Relaxed structures from a DFT study of the gas-phase protolysis CoCl2 + N2H4 → Co(NH2NH)Cl + HCl

They can include metastable forms and fragments. Learned potentials proposed many of the starting structures.

A free molecule (1 Cl, 1 Co, 3 H and 2 N atoms, quartet), relaxed in ωB97X-D3(BJ):
7
pbc="F F F"
Co -0.915 0.948 -0.162
Cl -2.179 2.358 -1.147
N 0.041 -0.147 0.888
H 0.414 -0.565 1.729
N 0.613 -0.603 -0.337
H 0.42 -1.578 -0.544
H 1.606 -0.413 -0.427

A free molecule (1 Cl, 1 Co, 3 H and 2 N atoms, doublet), relaxed in ωB97X-D3(BJ):
7
pbc="F F F"
Co -0.381 0.879 -0.626
Cl -0.125 2.728 -1.637
N -0.713 -0.854 -0.096
H -0.318 -1.597 -0.668
N 0.292 -0.299 0.712
H 0.011 -0.185 1.68
H 1.234 -0.672 0.635

The reactants' complex (2 Cl, 1 Co, 4 H and 2 N atoms, quartet), relaxed in ωB97X-D3(BJ):
9
pbc="F F F"
Co -0.221 0.624 1.488
Cl -1.792 -0.309 2.64
Cl 1.239 2.161 1.045
N 0.864 -0.466 -1.048
H 1.34 0.415 -0.88
H 0.675 -0.563 -2.039
N -0.357 -0.436 -0.306
H -1.132 -0.037 -0.836
H -0.616 -1.389 -0.064
